Relaxed structures: Ge0.875Sn0.125/Si0.96875Sn0.03125 on Si0.375Ge0.625(110)

Each layer is strained to the substrate's lattice, and an alloy is one quasirandom cell.

Bulk Si0.96875Sn0.03125, strained in its (110) plane (Si0.96875Sn0.03125), relaxed in r2SCAN+rVV10:
{"group": "Pmm2", "cell": {"a": 7.662, "b": 7.874, "c": 11.136}, "sites": [["Si", "1a", 0, 0, 0.1262], ["Si", "1a", 0, 0, 0.6257], ["Si", "1b", 0, 0.5, 0.1255], ["Si", "1b", 0, 0.5, 0.6245], ["Si", "1c", 0.5, 0, 0.1258], ["Si", "1c", 0.5, 0, 0.6265], ["Si", "1d", 0.5, 0.5, 0.1257], ["Si", "2e", 0.2472, 0, 0.0017], ["Si", "2e", 0.2497, 0, 0.4995], ["Si", "2f", 0.2359, 0.5, 0.4902], ["Si", "2f", 0.25, 0.5, 0.9993], ["Si", "2g", 0, 0.2476, 0.2469], ["Si", "2g", 0, 0.2498, 0.7488], ["Si", "2h", 0.5, 0.2352, 0.7582], ["Si", "2h", 0.5, 0.25, 0.249], ["Si", "4i", 0.2473, 0.2475, 0.8783], ["Si", "4i", 0.2476, 0.2478, 0.3732], ["Sn", "1d", 0.5, 0.5, 0.6268]]}

A superlattice of the two layers (56 Ge, 62 Si and 10 Sn atoms), relaxed in r2SCAN:
128
Lattice="7.8743 0 0 0 11.136 0 0 0 31.96" pbc="T T T"
Ge 3.947 0.001 0.987
Ge 1.942 4.142 0.994
Ge 5.93 4.116 1.022
Ge 7.855 5.603 0.979
Ge 5.933 9.742 0.983
Ge 1.935 9.751 1.015
Ge 7.857 0.068 1.058
Ge 3.951 5.488 1.187
Ge 1.965 2.715 2.948
Ge 3.959 1.383 3.008
Ge 7.834 6.948 3.02
Ge 1.967 8.301 2.99
Ge 5.9 8.42 3.033
Ge 7.847 1.391 3.109
Ge 5.902 2.821 3.09
Ge 3.969 6.943 3.142
Ge 7.802 5.559 5.015
Ge 5.88 9.857 5.024
Ge 3.982 0.172 5.124
Sn 1.991 4.08 5.125
Ge 7.821 0.115 5.185
Ge 5.872 4.149 5.168
Ge 3.992 5.66 5.225
Sn 1.988 9.713 5.166
Sn 5.842 8.517 7.229
Ge 3.965 1.38 7.284
Ge 7.84 1.371 7.303
Ge 5.906 2.832 7.277
Sn 0.045 6.834 7.25
Ge 3.915 6.877 7.334
Ge 1.962 2.739 7.351
Ge 2.057 8.364 7.367
Ge 3.945 0.042 9.369
Ge 7.872 0.027 9.372
Ge 1.982 4.122 9.373
Ge 5.887 4.114 9.369
Ge 3.95 5.544 9.376
Ge 7.859 5.476 9.436
Ge 1.983 9.747 9.364
Ge 5.899 9.808 9.438
Ge 1.984 2.728 11.338
Ge 1.971 8.305 11.338
Ge 3.945 1.384 11.4
Ge 7.864 1.4 11.402
Ge 5.885 2.8 11.421
Ge 3.964 6.939 11.399
Ge 7.844 6.944 11.382
Ge 5.9 8.401 11.406
Ge 7.797 5.58 13.393
Ge 5.893 9.838 13.394
Ge 3.988 0.147 13.493
Ge 7.82 0.126 13.492
Sn 1.98 4.091 13.508
Ge 5.881 4.143 13.492
Ge 3.997 5.652 13.489
Sn 1.98 9.707 13.521
Ge 3.976 1.365 15.646
Ge 7.836 1.355 15.628
Ge 5.91 2.854 15.621
Sn 0.039 6.831 15.64
Ge 3.919 6.855 15.611
Sn 5.835 8.532 15.621
Ge 1.964 2.733 15.727
Ge 2.062 8.362 15.728
Si 5.889 4.161 17.648
Si 3.935 5.516 17.591
Si 0.012 11.114 17.62
Si 3.935 0.021 17.67
Si 1.99 4.138 17.681
Si 1.994 9.772 17.654
Si 0.005 5.424 17.751
Si 5.895 9.858 17.772
Si 0.017 1.41 19.492
Si 5.909 2.727 19.52
Si 0.007 6.962 19.547
Si 3.935 6.961 19.466
Si 1.971 8.336 19.539
Si 3.926 1.405 19.573
Si 1.971 2.749 19.569
Si 5.908 8.322 19.559
Si 3.942 5.452 21.282
Si 0.001 0.023 21.402
Si 1.949 4.167 21.441
Si 5.93 4.152 21.41
Si 1.944 9.776 21.43
Si 5.934 9.769 21.442
Si -0.001 5.569 21.461
Si 3.94 11.106 21.457
Si 0.001 1.401 23.347
Sn 3.941 6.974 23.325
Si 3.939 1.395 23.359
Si 1.972 2.772 23.361
Si 5.905 2.772 23.35
Si 7.873 6.973 23.376
Si 1.85 8.437 23.361
Si 6.027 8.441 23.375
Si 0.001 0.018 25.289
Si 1.954 4.154 25.291
Si 5.922 4.153 25.287
Si 0 5.555 25.281
Si 1.95 9.778 25.291
Si 5.925 9.781 25.299
Si 3.938 11.127 25.274
Si 3.938 5.461 25.371
Si 0 1.405 27.186
Si 3.937 1.396 27.186
Si 1.952 2.744 27.18
Si 5.922 2.747 27.186
Si 3.938 6.954 27.192
Si 7.873 6.967 27.185
Si 1.967 8.335 27.183
Si 5.907 8.338 27.187
Si 3.935 5.456 29.011
Si 0.001 0.015 29.083
Si 1.952 4.158 29.065
Si 5.92 4.157 29.083
Si 0 5.55 29.084
Si 1.948 9.783 29.069
Si 5.924 9.785 29.072
Si 3.934 11.123 29.096
Si 0.004 1.417 31.007
Si 3.931 1.411 30.991
Si 5.903 2.749 30.995
Si 1.969 2.768 30.977
Si 0.001 6.986 30.97
Sn 3.93 6.984 31.046
Si 1.845 8.433 30.986
Si 6.023 8.415 30.971
